Relaxed surfaces of LiAlO2 (R-3m)

Miller indices refer to the conventional cell with roughly a = 2.8 Å, c = 14.2 Å. A slab's termination, or an adsorbate's site, needn't be the most stable one. Unless it was free, the lattice is the bulk crystal's, which may come from another functional.

A (10-14) slab (7 Al, 7 Li and 14 O atoms), relaxed in PBEsol:
28
Lattice="2.8025 0 0 0 5.7308 0 0 0 26.2579" pbc="T T F"
O 0 3.208 6.993
Li 1.401 1.654 7.053
Al 1.401 4.392 7.223
O 0 5.723 7.183
Al 0 0.129 9.113
Li 0 2.965 9.138
O 1.401 4.547 9.083
O 1.401 1.422 9.199
O 0 0.2 11.034
Al 1.401 1.491 11.128
Li 1.401 4.361 11.125
O 0 2.793 11.215
O 1.401 1.564 13.042
Li 0 0 13.129
Al 0 2.865 13.129
O 1.401 4.167 13.216
O 0 2.938 15.043
Li 1.401 1.37 15.133
Al 1.401 4.24 15.13
O 0 5.531 15.224
Li 0 2.766 17.12
O 1.401 4.309 17.059
Al 0 5.602 17.145
O 1.401 1.184 17.175
Al 1.401 1.339 19.035
O 0 0.008 19.075
Li 1.401 4.077 19.205
O 0 2.523 19.265

A (10-17) slab (14 Al, 14 Li and 28 O atoms), relaxed in PBEsol:
56
Lattice="5.605 0 0 -1.4012 7.3784 0 0 0 24.9504" pbc="T T F"
Li 4.205 6.962 7.118
O -0.033 5.758 7.547
O 2.838 5.757 7.545
Al 1.401 4.56 7.927
Al 4.206 4.495 7.989
O 0.012 3.313 8.054
O 2.793 3.32 8.073
Li 4.157 1.921 8.6
Li 1.434 1.957 8.595
O -0.001 0.364 9.014
O 2.804 0.386 9.101
Al 0.017 6.491 9.334
Al 2.786 6.488 9.336
O 1.401 5.213 9.679
O 4.205 5.208 9.709
Li 0.009 3.726 10.194
Li 2.793 3.736 10.197
O 1.397 2.253 10.647
O 4.208 2.252 10.643
Al 0 0.97 10.901
Al 2.802 0.968 10.907
O -0.01 7.085 11.169
O 2.813 7.083 11.172
Li 1.396 5.596 11.704
Li 4.209 5.599 11.691
O 0.002 4.106 12.219
O 2.8 4.105 12.22
Al 1.399 2.828 12.479
Al 4.206 2.833 12.472
O -0.002 1.555 12.732
O 2.805 1.556 12.731
Li 4.209 0.065 13.246
Li 1.396 0.062 13.259
O 1.391 5.957 13.779
O 4.214 5.955 13.782
Al 0 4.691 14.049
Al 2.803 4.693 14.044
O 1.397 3.409 14.308
O 4.208 3.409 14.303
Li -0.009 1.935 14.756
Li 2.812 1.925 14.753
O 1.4 0.453 15.241
O 4.204 0.448 15.271
Al 4.186 6.548 15.616
Al 1.417 6.552 15.614
O 2.801 5.275 15.85
O 0.001 5.297 15.937
Li 1.448 3.741 16.351
Li 4.171 3.704 16.355
O -0.012 2.349 16.897
O 2.812 2.341 16.878
Al 4.204 1.101 17.023
Al 1.399 1.167 16.962
O -1.368 7.281 17.404
O 1.366 7.283 17.406
Li -0.001 6.078 17.832
